Relaxed structures: Fm-3m Ac(111) on Im-3m Fe(110)

3 cells of Ac(111) on 7 of Fe(110), with [10-1] along [1-10]; the film is strained by +0.9% and −3.9% in the plane and +0.7% along its normal. The learned potential PET-MAD placed the film on the substrate, for up to three pairs of terminations. DFT then relaxed up to 6 Å on each side of the interface, with the rest of the substrate held and the rest of the film rigid, and the same atoms of each slab alone.

The interface (Ac12Fe42), relaxed in r2SCAN+rVV10:
54
Lattice="-3.2966 2.3311 0 -7.4174 -6.9932 0 0 0 35.84" pbc="T T F"
Fe -6.593 -5.828 6.868
Fe -7.417 -3.497 6.868
Fe -4.945 -3.497 6.868
Fe -5.769 -1.165 6.868
Fe -3.297 -1.165 6.868
Fe -4.121 1.166 6.868
Fe -1.648 1.166 6.868
Fe -8.242 -4.662 8.886
Fe -5.769 -4.662 8.886
Fe -6.593 -2.331 8.886
Fe -4.121 -2.331 8.886
Fe -4.945 0 8.886
Fe -2.473 0 8.886
Fe 0 0 8.886
Fe -6.593 -5.828 10.905
Fe -7.417 -3.497 10.905
Fe -4.945 -3.497 10.905
Fe -5.769 -1.165 10.905
Fe -3.297 -1.165 10.905
Fe -4.121 1.166 10.905
Fe -1.648 1.166 10.905
Fe -8.244 -4.663 12.923
Fe -5.77 -4.661 12.921
Fe -6.596 -2.332 12.91
Fe -4.124 -2.334 12.919
Fe -4.945 0.004 12.922
Fe -2.473 0.003 12.918
Fe -0.001 0.001 12.925
Fe -6.598 -5.83 14.943
Fe -7.41 -3.481 14.925
Fe -4.951 -3.5 14.94
Fe -5.78 -1.176 14.919
Fe -3.297 -1.161 14.927
Fe -4.116 1.178 14.942
Fe -1.662 1.152 14.937
Fe -8.237 -4.642 16.818
Fe -4.12 -2.32 16.933
Fe -4.973 -0.028 16.857
Fe -5.772 -4.655 16.983
Fe -6.592 -2.324 16.999
Fe -2.494 -0.027 17.015
Fe -0.005 -0.002 17.038
Ac -8.394 -4.944 19.55
Ac -4.797 -3.35 19.626
Ac -4.515 0.529 19.596
Ac -6.381 -5.613 22.861
Ac -6.108 -1.716 22.852
Ac -2.527 -0.154 22.874
Ac -8.642 -5.246 26.146
Ac -5.071 -3.692 26.146
Ac -4.796 0.193 26.146
Ac -7.32 -3.334 29.261
Ac -3.749 -1.78 29.261
Ac -3.474 2.105 29.261

The strained slab of Fm-3m Ac(111) alone (Ac12), relaxed in r2SCAN+rVV10:
12
Lattice="-3.2966 2.3311 0 -7.4174 -6.9932 0 0 0 22.4" pbc="T T F"
Ac -8.589 -5.118 6.152
Ac -5.018 -3.564 6.152
Ac -4.743 0.321 6.15
Ac -7.203 -3.141 9.271
Ac -3.631 -1.587 9.27
Ac -0.06 -0.034 9.271
Ac -8.67 -5.382 12.759
Ac -5.099 -3.828 12.759
Ac -4.824 0.057 12.759
Ac -7.348 -3.47 15.874
Ac -3.777 -1.916 15.874
Ac -3.502 1.969 15.874
